Relaxed structures from a DFT study of these cases:
- bis(ethylcyclopentadienyl)ruthenium adsorbed on a full inhibitor layer of (dimethylamino)trimethylsilane (bound by SiMe3(NMe2) + H* → SiC3H9* + C2H7N; 2.5 per nm²) on a disordered RuO2 layer on Ru(0001), with 3.8 OH per nm² (a model of ruthenium's native oxide)
- the reaction Ru(EtCp)2 → C14H17Ru* + H* (by C-H scission; Ru(EtCp)2 = bis(ethylcyclopentadienyl)ruthenium) at a full inhibitor layer of (dimethylamino)trimethylsilane (bound by SiMe3(NMe2) + H* → SiC3H9* + C2H7N; 2.5 per nm²) on a disordered RuO2 layer on Ru(0001), with 3.8 OH per nm² (a model of ruthenium's native oxide)
- the reaction O-H* + Ru(EtCp)2 → O-Ru(EtCp)* + EtCpH (Ru(EtCp)2 = bis(ethylcyclopentadienyl)ruthenium) at a full inhibitor layer of (dimethylamino)trimethylsilane (bound by SiMe3(NMe2) + H* → SiC3H9* + C2H7N; 2.5 per nm²) on a disordered RuO2 layer on Ru(0001), with 3.8 OH per nm² (a model of ruthenium's native oxide)
- the reaction O-[C3H9Si]* + Ru(EtCp)2 → O-Ru(EtCp)* + [C3H9Si]EtCp (Ru(EtCp)2 = bis(ethylcyclopentadienyl)ruthenium) at a full inhibitor layer of (dimethylamino)trimethylsilane (bound by SiMe3(NMe2) + H* → SiC3H9* + C2H7N; 2.5 per nm²) on a disordered RuO2 layer on Ru(0001), with 3.8 OH per nm² (a model of ruthenium's native oxide)
- bis(ethylcyclopentadienyl)ruthenium adsorbed on a full inhibitor layer of (dimethylamino)trimethylsilane (bound by SiMe3(NMe2) + H* → SiC3H9* + C2H7N; 2.5 per nm²), less one molecule per cell, on a disordered RuO2 layer on Ru(0001), with 3.8 OH per nm² (a model of ruthenium's native oxide)
- the reaction Ru(EtCp)2 → C14H17Ru* + H* (by C-H scission, on the surface's metal atoms; Ru(EtCp)2 = bis(ethylcyclopentadienyl)ruthenium) at a full inhibitor layer of (dimethylamino)trimethylsilane (bound by SiMe3(NMe2) + H* → SiC3H9* + C2H7N; 2.5 per nm²), less one molecule per cell, on a disordered RuO2 layer on Ru(0001), with 3.8 OH per nm² (a model of ruthenium's native oxide)
- the reaction O-H* + Ru(EtCp)2 → O-Ru(EtCp)* + EtCpH (Ru(EtCp)2 = bis(ethylcyclopentadienyl)ruthenium) at a full inhibitor layer of (dimethylamino)trimethylsilane (bound by SiMe3(NMe2) + H* → SiC3H9* + C2H7N; 2.5 per nm²), less one molecule per cell, on a disordered RuO2 layer on Ru(0001), with 3.8 OH per nm² (a model of ruthenium's native oxide)
- the reaction O-[C3H9Si]* + Ru(EtCp)2 → O-Ru(EtCp)* + [C3H9Si]EtCp (Ru(EtCp)2 = bis(ethylcyclopentadienyl)ruthenium) at a full inhibitor layer of (dimethylamino)trimethylsilane (bound by SiMe3(NMe2) + H* → SiC3H9* + C2H7N; 2.5 per nm²), less one molecule per cell, on a disordered RuO2 layer on Ru(0001), with 3.8 OH per nm² (a model of ruthenium's native oxide)

They can include metastable forms and reference structures, such as a clean host or a free molecule. Learned potentials proposed many of the starting structures, and made any amorphous part.

A slab (C26H56O35Ru92Si4, net moment 3.3 μB), relaxed in r2SCAN+rVV10 with the first 25 atoms held:
213
Lattice="13.485 0 0 -6.7425 11.6784 0 0 0 32.5" pbc="T T F"
Ru 1.348 0.779 6
Ru 4.045 0.779 6
Ru 6.742 0.779 6
Ru 9.439 0.779 6
Ru 12.136 0.779 6
Ru 0 3.114 6
Ru 2.697 3.114 6
Ru 5.394 3.114 6
Ru 8.091 3.114 6
Ru 10.788 3.114 6
Ru -1.349 5.45 6
Ru 1.348 5.45 6
Ru 4.045 5.45 6
Ru 6.742 5.45 6
Ru 9.439 5.45 6
Ru -2.697 7.786 6
Ru 0 7.786 6
Ru 2.697 7.786 6
Ru 5.394 7.786 6
Ru 8.091 7.786 6
Ru -4.046 10.121 6
Ru -1.349 10.121 6
Ru 1.348 10.121 6
Ru 4.045 10.121 6
Ru 6.742 10.121 6
Ru 5.395 1.551 8.024
Ru 1.349 3.888 8.041
Ru 6.746 3.884 8.028
Ru 9.422 3.88 8.026
Ru -2.674 6.222 8.028
Ru -0.026 6.236 8.038
Ru 2.724 6.235 8.05
Ru 8.084 6.242 8.036
Ru -4.041 8.55 8.032
Ru -1.34 8.574 8.046
Ru 1.352 8.568 8.032
Ru 6.744 8.558 8.015
Ru -5.37 10.92 8.032
Ru -2.701 10.893 8.042
Ru 0.011 1.543 8.072
Ru 8.086 1.543 8.073
Ru 10.784 1.541 8.065
Ru 2.682 1.573 8.09
Ru -1.356 3.896 8.071
Ru 4.035 3.901 8.062
Ru 5.399 6.222 8.056
Ru 4.072 8.594 8.063
Ru -0.004 10.897 8.068
Ru 2.709 10.873 8.079
Ru 5.389 10.919 8.067
Ru 9.437 5.431 10.027
Ru 1.336 5.522 10.03
Ru 6.824 10.261 10.046
Ru 6.708 0.768 10.149
Ru 4.071 0.877 10.133
Ru 8.119 3.035 10.137
Ru 5.371 3.102 10.068
Ru 10.725 3.076 10.071
Ru -0.033 3.182 10.093
Ru 6.768 5.408 10.089
Ru -2.685 7.744 10.078
Ru 5.417 7.707 10.134
Ru -0.009 7.794 10.106
Ru 2.765 7.794 10.092
Ru 8.167 7.78 10.112
Ru 1.249 10.026 10.148
Ru -4 10.072 10.093
Ru 1.314 0.838 10.233
Ru 9.439 0.841 10.18
Ru 12.175 0.809 10.176
Ru 2.629 3.182 10.215
Ru -1.322 5.436 10.224
Ru 4.094 5.465 10.151
Ru -1.309 10.125 10.176
Ru 4.247 10.066 10.276
O 2.602 10.753 11.393
O 9.146 2.227 11.71
O -0.643 4.165 11.832
O -2.689 9.878 11.794
O 9.482 5.071 11.927
O 4.063 1.343 12.014
O 1.138 6.043 11.986
O 6.775 0.663 12.1
O 6.765 5.163 12.064
O 5.59 7.491 12.067
O 8.479 7.68 12.12
O 2.928 7.92 12.07
O 11.949 1.146 12.222
O 2.266 3.45 12.161
Ru 6.836 8.953 12.234
O 5.105 10.01 12.194
O 1.334 1.046 12.253
Ru 6.565 11.388 12.338
Ru -3.874 11.527 12.301
Ru 4.194 3.27 12.381
O 4.111 5.305 12.399
Ru -0.311 7.449 12.629
Ru -2.975 8.016 12.625
Ru 1.661 9.369 12.667
Ru -2.209 5.386 12.758
Ru -0.777 10.497 12.784
Ru 7.516 2.397 12.858
O -5.344 10.278 12.851
Ru 8.195 5.903 13.134
O 5.783 2.94 13.208
Ru 0.828 4.525 13.171
Ru 2.59 6.435 13.259
Ru 5.716 6.106 13.434
O -1.409 8.713 13.549
O 10.875 3.605 13.693
O -0.586 5.812 13.768
O -3.436 6.501 13.792
O 1.23 7.824 13.806
O 0.75 10.527 13.826
O -2.47 11.247 13.83
Ru 12.138 2.036 13.903
O 8.152 4.044 13.868
O 0.131 3.011 14.157
O 7.11 7.12 14.239
H 4.438 9.54 14.337
O 13.029 0.241 14.356
O 4.178 7.007 14.424
O 2.113 5.008 14.707
Ru 9.375 2.909 14.751
H 1.653 0.517 14.996
H 2.557 2.021 15.08
O 5.751 4.999 15.099
H 3.51 10.824 15.138
O 10.934 1.701 15.188
H 7.52 9.078 15.164
H 6.353 1.234 15.272
H 4.141 6.507 15.254
C 4.317 10.098 15.268
Si 4.117 0.148 15.381
C 2.475 1.016 15.506
H 5.08 2.422 15.452
Si 5.911 10.964 15.668
C 5.402 1.429 15.77
H -0.881 5.592 16.039
H 4.036 9.382 16.04
C 7.299 9.762 15.98
H 8.346 6.937 16.146
H 8.824 5.241 16.196
H -3.252 9.583 16.23
H -5.282 10.317 16.228
H 7.707 0.324 16.327
Si 1.578 5.315 16.274
H 0.962 7.69 16.264
H -1.516 9.811 16.256
O 8.862 2.427 16.392
H -0.48 3.901 16.377
H 2.709 7.581 16.366
C -2.469 10.308 16.463
H 2.194 1.129 16.559
C -0.214 4.935 16.598
Si 6.356 5.459 16.559
C 8.159 5.986 16.639
H 5.321 7.75 16.648
C 1.782 7.122 16.708
H 5.589 1.469 16.843
H 3.574 4.017 16.838
H 2.214 9.77 16.832
H 7.041 9.154 16.853
H -0.275 1.28 16.971
C 12.634 0.376 17.19
C 2.624 4.201 17.34
C 5.38 6.886 17.311
H -0.076 11.018 17.321
C 0.895 11.528 17.309
H 11.627 0.685 17.482
H 2.136 3.233 17.475
H 10.628 4.7 17.48
H -2.519 10.536 17.532
C 2.004 10.573 17.52
H 6.946 3.291 17.594
H 4.367 6.593 17.6
H -0.369 5.114 17.668
H 8.434 6.105 17.692
H 5.213 3.576 17.782
C 6.191 4.052 17.784
H 1.731 7.236 17.795
H 6.372 11.545 18.03
H 5.893 7.208 18.224
Ru 9.504 2.122 18.269
H -1.093 2.887 18.339
H 2.829 4.622 18.327
C 10.522 4.076 18.354
C 7.765 0.798 18.476
H 4.171 9.338 18.459
C 2.686 10.835 18.659
H 6.923 1.374 18.839
C 11.447 3.118 18.801
H 6.35 4.454 18.792
H 8.472 4.606 19.127
C 9.358 3.999 19.199
C 3.81 10.031 19.223
C 8.801 0.313 19.309
H 4.649 10.684 19.475
C 10.903 2.433 19.94
H 12.328 0.883 20.161
C 9.62 3.009 20.2
H 2.578 8.555 20.231
H 8.872 0.485 20.375
C 3.392 9.243 20.467
C 11.651 1.464 20.791
H 4.228 8.661 20.859
H 8.947 2.734 20.999
H 10.961 0.757 21.259
H 3.043 9.907 21.262
H -0.313 2.882 21.423
C -1.03 2.193 21.873
H -0.478 1.481 22.488
H 11.798 2.772 22.524

A slab (C19H46O35Ru92Si4, net moment 2.3 μB), relaxed in r2SCAN+rVV10 with the first 25 atoms held:
196
Lattice="13.485 0 0 -6.7425 11.6784 0 0 0 32.5" pbc="T T F"
Ru 1.348 0.779 6
Ru 4.045 0.779 6
Ru 6.742 0.779 6
Ru 9.439 0.779 6
Ru 12.136 0.779 6
Ru 0 3.114 6
Ru 2.697 3.114 6
Ru 5.394 3.114 6
Ru 8.091 3.114 6
Ru 10.788 3.114 6
Ru -1.349 5.45 6
Ru 1.348 5.45 6
Ru 4.045 5.45 6
Ru 6.742 5.45 6
Ru 9.439 5.45 6
Ru -2.697 7.786 6
Ru 0 7.786 6
Ru 2.697 7.786 6
Ru 5.394 7.786 6
Ru 8.091 7.786 6
Ru -4.046 10.121 6
Ru -1.349 10.121 6
Ru 1.348 10.121 6
Ru 4.045 10.121 6
Ru 6.742 10.121 6
Ru 5.391 1.555 8.024
Ru 1.348 3.89 8.041
Ru 6.743 3.882 8.026
Ru 9.423 3.877 8.024
Ru -2.672 6.224 8.021
Ru -0.02 6.238 8.038
Ru 8.08 6.245 8.032
Ru -4.042 8.549 8.036
Ru -1.341 8.572 8.045
Ru 1.352 8.568 8.032
Ru 6.747 8.562 8.022
Ru -5.375 10.92 8.038
Ru -2.705 10.892 8.041
Ru 0.012 1.537 8.076
Ru 8.09 1.546 8.069
Ru 10.79 1.537 8.067
Ru 2.678 1.573 8.094
Ru -1.356 3.894 8.065
Ru 4.036 3.902 8.063
Ru 2.724 6.235 8.052
Ru 5.397 6.224 8.057
Ru 4.073 8.594 8.067
Ru -0.006 10.895 8.06
Ru 2.711 10.873 8.078
Ru 5.393 10.919 8.07
Ru 9.437 5.436 10.012
Ru 1.342 5.519 10.039
Ru 6.707 0.756 10.126
Ru 4.068 0.867 10.13
Ru 8.109 3.035 10.144
Ru 5.362 3.103 10.072
Ru 10.722 3.073 10.067
Ru -0.034 3.178 10.086
Ru 6.766 5.402 10.081
Ru -2.687 7.735 10.08
Ru 5.418 7.708 10.144
Ru -0.004 7.793 10.108
Ru 2.764 7.791 10.099
Ru 8.164 7.778 10.123
Ru 1.247 10.03 10.14
Ru -4.002 10.07 10.099
Ru 6.82 10.269 10.063
Ru 1.315 0.832 10.244
Ru 9.444 0.842 10.173
Ru 12.175 0.825 10.203
Ru 2.635 3.178 10.221
Ru -1.306 5.446 10.206
Ru 4.094 5.464 10.153
Ru -1.311 10.128 10.166
Ru 4.246 10.067 10.278
O 2.608 10.75 11.383
O 9.16 2.22 11.696
O -0.661 4.183 11.783
O -2.715 9.85 11.787
O 9.498 5.076 11.901
O 4.058 1.304 12.012
O 1.186 6.005 12.014
O 6.751 0.618 12.066
O 6.759 5.13 12.05
O 5.613 7.48 12.082
O 8.456 7.666 12.142
O 2.974 7.906 12.077
O 11.953 1.177 12.226
O 2.262 3.429 12.165
Ru 6.821 8.967 12.243
O 5.087 10.008 12.219
O 1.332 1.03 12.275
Ru -3.885 11.504 12.332
Ru 4.183 3.228 12.394
O 4.121 5.285 12.422
Ru 6.534 11.409 12.375
Ru -0.275 7.425 12.618
Ru -2.987 7.998 12.624
Ru 1.689 9.349 12.638
Ru -2.193 5.414 12.724
Ru 7.455 2.352 12.778
Ru -0.773 10.454 12.752
O -5.381 10.288 12.897
Ru 8.197 5.855 13.13
Ru 0.791 4.461 13.168
O 5.738 2.851 13.265
Ru 2.637 6.438 13.282
Ru 5.735 6.086 13.429
O -1.394 8.679 13.527
O 10.938 3.709 13.622
O 8.144 3.963 13.787
O -0.569 5.795 13.754
O -3.429 6.47 13.795
O 1.266 7.812 13.795
O 0.766 10.506 13.771
O -2.395 11.221 13.825
Ru 12.001 2.048 13.977
O 0.085 2.943 13.998
O 7.2 6.96 14.322
O 12.812 0.219 14.391
O 4.229 7.043 14.447
Ru 9.448 2.819 14.547
H 3.747 9.975 14.645
O 2.034 5.032 14.726
O 5.665 4.863 14.942
H 6.013 8.656 15.111
H -4 9.052 15.182
H 1.934 0.668 15.327
H 4.169 6.596 15.305
H 7.548 9.505 15.315
H 3.306 1.771 15.424
Si -2.638 11.125 15.467
H 3.087 11.351 15.542
O 11.007 2.122 15.606
C 3.816 10.542 15.585
O 8.44 1.766 15.705
C 6.539 9.401 15.707
Si 5.622 11.002 15.721
C 2.902 0.829 15.812
H 6.282 0.567 15.938
C -3.305 9.44 15.933
H -1.086 5.662 16.049
H -2.488 8.72 16.012
H -0.721 3.94 16.22
H -0.362 10.5 16.157
Si 1.398 5.286 16.269
H 0.897 7.692 16.296
C -1 11.374 16.313
H 8.675 4.93 16.373
H 8.048 6.58 16.368
H 3.524 9.851 16.382
C -0.422 4.943 16.527
Si 6.149 4.991 16.505
H 2.626 7.503 16.518
H 6.628 8.998 16.721
H 4.951 2.858 16.779
C 7.908 5.586 16.792
C 1.659 7.069 16.771
H 2.729 0.96 16.883
H 6.682 2.622 16.883
H -3.841 9.456 16.887
Ru 9.715 2.018 17.147
H 5.243 7.259 17.074
H 0.591 0.163 17.21
C 12.989 0.27 17.209
H -0.732 1.333 17.181
H 1.799 3.079 17.234
C 5.868 3.277 17.196
H 3.316 3.971 17.225
C 2.246 4.063 17.394
H -1.151 11.499 17.391
H 4.06 6.019 17.529
C 5.124 6.247 17.471
H -0.57 5.006 17.612
H 1.622 10.539 17.702
H 8.087 5.672 17.869
H 1.532 7.142 17.855
H 5.883 11.525 18.147
H 5.784 3.253 18.287
H 2.087 4.335 18.442
H 5.5 6.266 18.499
H 8.037 3.788 18.598
H 7.484 1.162 18.713
C 1.868 10.308 18.739
H 3.976 10.765 18.668
C 8.456 1.611 18.848
C 8.749 2.999 18.757
H 2.063 9.239 18.808
C 10.173 3.164 18.913
H 10.708 4.101 18.881
C 9.684 0.898 19.039
C 10.729 1.876 19.11
H 11.779 1.653 19.212
C 3.083 11.1 19.202
H 0.991 10.527 19.352
H 3.277 10.899 20.264

A slab (C23H48O35Ru92Si3, net moment 0.6 μB), relaxed in r2SCAN+rVV10 with the first 25 atoms held:
201
Lattice="13.485 0 0 -6.7425 11.6784 0 0 0 30" pbc="T T F"
Ru 1.348 0.779 6
Ru 4.045 0.779 6
Ru 6.742 0.779 6
Ru 9.439 0.779 6
Ru 12.136 0.779 6
Ru 0 3.114 6
Ru 2.697 3.114 6
Ru 5.394 3.114 6
Ru 8.091 3.114 6
Ru 10.788 3.114 6
Ru -1.349 5.45 6
Ru 1.348 5.45 6
Ru 4.045 5.45 6
Ru 6.742 5.45 6
Ru 9.439 5.45 6
Ru -2.697 7.786 6
Ru 0 7.786 6
Ru 2.697 7.786 6
Ru 5.394 7.786 6
Ru 8.091 7.786 6
Ru -4.046 10.121 6
Ru -1.349 10.121 6
Ru 1.348 10.121 6
Ru 4.045 10.121 6
Ru 6.742 10.121 6
Ru 5.386 1.559 8.032
Ru -1.35 3.898 8.043
Ru 1.335 3.902 8.029
Ru 4.025 3.908 8.04
Ru 9.428 3.879 8.008
Ru -2.682 6.226 8.031
Ru -0.018 6.244 8.036
Ru -4.041 8.543 8.041
Ru -1.351 8.569 8.046
Ru 1.355 8.572 8.034
Ru 6.745 8.558 8.019
Ru -5.375 10.918 8.036
Ru -2.703 10.894 8.036
Ru 0.008 1.539 8.069
Ru 10.795 1.541 8.052
Ru 2.665 1.568 8.074
Ru 8.097 1.56 8.077
Ru 6.751 3.879 8.062
Ru 2.728 6.24 8.052
Ru 5.409 6.208 8.075
Ru 8.075 6.235 8.055
Ru 4.073 8.59 8.064
Ru 0.004 10.893 8.054
Ru 2.709 10.881 8.092
Ru 5.397 10.917 8.071
Ru 10.722 3.059 10.047
Ru 9.439 5.416 10.043
Ru 1.348 5.529 10.032
Ru 6.669 0.747 10.113
Ru 4.024 0.883 10.104
Ru 5.408 3.086 10.094
Ru -0.041 3.194 10.079
Ru 2.594 3.19 10.126
Ru 6.77 5.358 10.143
Ru -2.685 7.737 10.103
Ru 5.431 7.696 10.139
Ru -0.008 7.801 10.104
Ru 2.774 7.794 10.1
Ru 8.163 7.776 10.126
Ru 1.256 10.038 10.147
Ru -3.992 10.066 10.102
Ru -1.297 10.128 10.139
Ru 6.827 10.254 10.064
Ru 1.31 0.835 10.232
Ru 9.46 0.833 10.169
Ru 12.181 0.817 10.189
Ru 8.126 3.062 10.197
Ru -1.302 5.433 10.168
Ru 4.1 5.452 10.163
Ru 4.254 10.058 10.273
O 2.616 10.796 11.381
O 9.532 2.423 11.689
O -0.585 4.289 11.79
O -2.746 9.917 11.789
O 6.363 0.631 12.026
O 3.914 1.338 11.992
O 9.52 5.104 11.968
O 1.209 6.116 12.001
O 5.69 7.386 12.042
O 2.231 3.499 12.098
O 8.413 7.647 12.135
O 2.996 7.98 12.068
O 11.937 1.134 12.205
Ru 6.803 8.934 12.242
O 5.07 9.966 12.209
O 1.269 1.036 12.269
O 6.822 4.793 12.269
Ru -3.949 11.515 12.334
Ru 6.55 2.548 12.353
Ru 4.094 3.239 12.438
O 4.135 5.284 12.439
Ru 6.517 11.369 12.383
Ru -0.241 7.55 12.639
Ru -3.058 8.095 12.625
Ru -2.142 5.57 12.697
Ru 1.706 9.428 12.664
Ru -0.838 10.468 12.77
O -5.405 10.251 12.922
Ru 0.853 4.604 13.182
Ru 8.233 5.847 13.238
Ru 2.66 6.499 13.273
Ru 5.769 6.021 13.487
Ru 9.44 2.855 13.588
O 11.124 3.9 13.638
O -1.446 8.713 13.551
H 7.86 0.779 13.719
O 7.801 1.753 13.814
Ru 12.076 2.14 13.829
O 5.29 2.756 13.778
O -0.535 5.918 13.751
O -3.416 6.582 13.807
O 1.305 7.892 13.815
O 0.744 10.628 13.758
O -2.451 11.237 13.834
O 0.156 3.027 14.039
O 8.441 4.22 14.245
O 12.831 0.292 14.376
O 7.167 6.997 14.361
O 4.298 7.113 14.371
H 3.929 9.659 14.369
O 2.162 5.097 14.723
O 10.47 1.844 14.751
H 5.639 3.968 14.796
H 3.093 11.17 14.84
O 5.584 4.919 15.033
H 1.775 0.531 15.218
C 3.778 10.389 15.173
H 4.234 6.798 15.285
H 6.817 9.036 15.251
H 2.987 1.803 15.401
H -3.967 9.155 15.482
Si -2.675 11.267 15.488
Si 5.444 11.1 15.654
C 2.689 0.81 15.753
H 5.975 1.11 15.85
H 0.181 7.358 15.965
H -2.309 8.866 16.017
H 3.313 9.869 16.016
H 10.528 4.499 16.052
C -3.148 9.562 16.085
C 6.61 9.719 16.077
H -0.278 11.105 16.089
H -0.749 5.88 16.21
C 5.663 0.149 16.268
Si 1.708 5.42 16.315
H 7.562 10.112 16.438
H 8.551 2.709 16.501
C 0.147 6.418 16.519
H 0.821 3.137 16.594
H 6.647 5.627 16.649
H 2.434 0.893 16.813
H 3.072 7.456 16.795
H 8.643 7.395 16.906
H 6.178 9.112 16.88
H 11.337 1.343 17.035
C 10.289 4.039 17
H 4.069 5.989 17.019
C 12.105 0.573 17.119
C 3.069 6.415 17.134
H -3.491 9.587 17.124
C 9.241 3.094 17.238
C 1.498 3.78 17.161
H 4.886 4.038 17.23
H 5.544 0.262 17.35
H -0.412 1.065 17.25
H 2.448 3.256 17.271
C 7.103 5.928 17.584
H 0.057 6.658 17.585
H 6.229 3.005 17.669
C 8.175 6.86 17.719
H 9.032 0.064 18.026
H 5.164 11.674 18.026
C 5.338 3.498 18.062
H 1.071 3.928 18.157
C 10.945 4.284 18.244
H 2.861 6.443 18.209
H 4.635 2.729 18.39
Ru 8.846 4.893 18.385
H -1.711 4.957 18.398
C 9.245 2.746 18.628
H 7.378 1.754 18.873
C 6.78 5.413 18.883
C 8.949 0.3 19.089
C 8.526 6.933 19.101
C 10.301 3.491 19.243
C 5.7 4.43 19.214
C 8.389 1.711 19.284
H 9.943 0.21 19.529
H 4.805 4.981 19.529
H -4.179 7.546 19.528
H 1.556 11.234 19.553
C 7.667 6.042 19.817
H 6.016 3.846 20.084
H 10.559 3.456 20.291
H 8.306 1.936 20.352
H 7.682 5.864 20.883

A slab (C23H48O35Ru92Si3, net moment 2.9 μB), relaxed in r2SCAN+rVV10 with the first 25 atoms held:
201
Lattice="13.485 0 0 -6.7425 11.6784 0 0 0 30" pbc="T T F"
Ru 1.348 0.779 6
Ru 4.045 0.779 6
Ru 6.742 0.779 6
Ru 9.439 0.779 6
Ru 12.136 0.779 6
Ru 0 3.114 6
Ru 2.697 3.114 6
Ru 5.394 3.114 6
Ru 8.091 3.114 6
Ru 10.788 3.114 6
Ru -1.349 5.45 6
Ru 1.348 5.45 6
Ru 4.045 5.45 6
Ru 6.742 5.45 6
Ru 9.439 5.45 6
Ru -2.697 7.786 6
Ru 0 7.786 6
Ru 2.697 7.786 6
Ru 5.394 7.786 6
Ru 8.091 7.786 6
Ru -4.046 10.121 6
Ru -1.349 10.121 6
Ru 1.348 10.121 6
Ru 4.045 10.121 6
Ru 6.742 10.121 6
Ru 5.387 1.558 8.029
Ru -1.35 3.9 8.044
Ru 1.333 3.903 8.029
Ru 4.027 3.909 8.037
Ru 9.429 3.879 8.009
Ru -2.681 6.225 8.027
Ru -0.018 6.245 8.04
Ru -4.041 8.546 8.036
Ru -1.346 8.57 8.046
Ru 1.355 8.571 8.04
Ru 6.744 8.559 8.018
Ru -5.375 10.917 8.037
Ru -2.7 10.893 8.037
Ru 0.006 1.543 8.07
Ru 10.796 1.54 8.052
Ru 2.666 1.565 8.07
Ru 8.099 1.558 8.077
Ru 6.751 3.879 8.06
Ru 2.729 6.241 8.054
Ru 5.409 6.208 8.074
Ru 8.077 6.235 8.053
Ru 4.072 8.589 8.067
Ru 0.005 10.891 8.057
Ru 2.709 10.879 8.093
Ru 5.397 10.917 8.07
Ru 10.722 3.056 10.048
Ru 9.447 5.418 10.043
Ru 1.347 5.529 10.034
Ru 6.67 0.747 10.113
Ru 4.026 0.884 10.104
Ru 5.413 3.083 10.09
Ru -0.046 3.194 10.082
Ru 2.596 3.189 10.116
Ru 6.775 5.359 10.139
Ru -2.689 7.743 10.089
Ru 5.434 7.694 10.138
Ru -0.013 7.8 10.111
Ru 2.778 7.793 10.109
Ru 8.171 7.779 10.119
Ru -3.994 10.072 10.099
Ru -1.298 10.124 10.146
Ru 6.828 10.258 10.066
Ru 1.31 0.832 10.22
Ru 9.461 0.83 10.169
Ru 12.181 0.816 10.191
Ru 8.126 3.057 10.194
Ru -1.305 5.448 10.18
Ru 4.105 5.451 10.163
Ru 1.256 10.034 10.156
Ru 4.257 10.055 10.279
O 2.615 10.791 11.386
O 9.527 2.423 11.691
O -0.623 4.315 11.793
O -2.726 9.905 11.79
O 6.385 0.634 12.029
O 3.921 1.345 11.986
O 9.573 5.102 11.971
O 1.202 6.115 12.004
O 5.685 7.398 12.037
O 2.232 3.498 12.071
O 8.461 7.663 12.113
O 2.998 7.968 12.084
O 11.924 1.12 12.207
Ru 6.824 8.925 12.24
O 5.081 9.956 12.206
O 1.278 1.025 12.258
O 6.84 4.805 12.251
Ru -3.941 11.51 12.322
Ru 6.564 2.559 12.354
Ru 4.098 3.241 12.434
O 4.15 5.277 12.426
Ru 6.514 11.368 12.386
Ru -3.006 8.075 12.619
Ru -2.109 5.573 12.733
Ru -0.249 7.537 12.678
Ru 1.709 9.413 12.684
Ru -0.83 10.468 12.779
O -5.4 10.259 12.922
Ru 0.861 4.577 13.156
Ru 8.265 5.863 13.209
Ru 2.67 6.465 13.268
Ru 5.794 6.009 13.471
Ru 9.441 2.863 13.587
O -1.427 8.727 13.59
H 7.849 0.803 13.729
O 5.3 2.812 13.742
O 11.135 3.912 13.706
O 7.787 1.776 13.829
Ru 12.053 2.135 13.828
O -0.5 5.899 13.813
O -3.41 6.594 13.823
O 1.313 7.873 13.824
O 0.745 10.624 13.771
O -2.461 11.268 13.82
O 0.169 2.981 13.942
O 8.433 4.242 14.239
O 7.158 7.067 14.276
H 3.955 9.503 14.303
O 12.8 0.279 14.383
O 4.299 7.012 14.427
H 3.154 11.093 14.527
O 2.253 4.937 14.63
O 10.434 1.829 14.747
H 6.48 4.24 15.006
O 5.745 4.876 15.012
C 3.746 10.313 15.01
H 1.669 0.585 15.138
H 2.796 1.944 15.095
H 4.247 6.64 15.319
H 6.844 9.04 15.271
Si -2.715 11.496 15.454
C 2.581 0.989 15.587
H -3.937 9.368 15.65
Si 5.366 11.047 15.609
H 5.791 1.517 15.787
H 3.157 9.909 15.839
H -0.31 11.566 16.04
H 9.172 7.053 16.142
C 6.564 9.711 16.085
C 5.567 0.535 16.21
H -0.466 4.534 16.249
H -2.257 9.17 16.155
C -3.118 9.841 16.201
H 10.655 3.984 16.317
Si 1.946 5.086 16.278
H 0.779 7.267 16.27
H 2.507 7.536 16.426
H 8.195 2.883 16.495
H 0.505 3.071 16.484
H 7.479 10.144 16.497
H 2.362 1.2 16.64
H 6.701 6.114 16.587
C 0.421 4.128 16.741
C 1.689 6.878 16.732
H 3.609 3.357 16.887
H 6.121 9.085 16.867
H 11.041 1.172 16.993
H 4.344 4.943 16.962
C 11.855 0.458 17.104
C 8.706 6.949 17.111
C 10.143 3.72 17.231
C 3.425 4.394 17.177
H -3.437 9.925 17.244
H 5.434 0.64 17.291
H 12.769 1.013 17.335
C 8.835 3.151 17.324
C 7.392 6.447 17.352
H 0.28 4.205 17.823
H 1.588 6.961 17.818
H 4.89 11.502 17.968
H 4.579 7.254 18.23
H 3.245 4.424 18.256
Ru 8.85 5.117 18.267
C -4.181 7.241 18.375
H 7.691 0.377 18.52
H 6.436 2.564 18.549
H -3.183 7.621 18.531
C 10.634 3.908 18.56
C 8.507 2.993 18.708
H -1.893 4.325 18.828
C 7.166 6.429 18.767
H 5.538 5.086 19.03
C 7.258 2.376 19.247
C 4.811 7.099 19.286
C 5.896 6.031 19.447
C 8.354 6.922 19.395
C 7.427 0.869 19.457
C 9.625 3.464 19.469
H 5.139 8.055 19.697
H 6.505 0.418 19.83
H 3.89 6.805 19.792
H 8.222 0.666 20.178
H 6.989 2.857 20.192
H 9.688 3.481 20.548
H 6.094 5.854 20.508
H 8.502 7.028 20.46
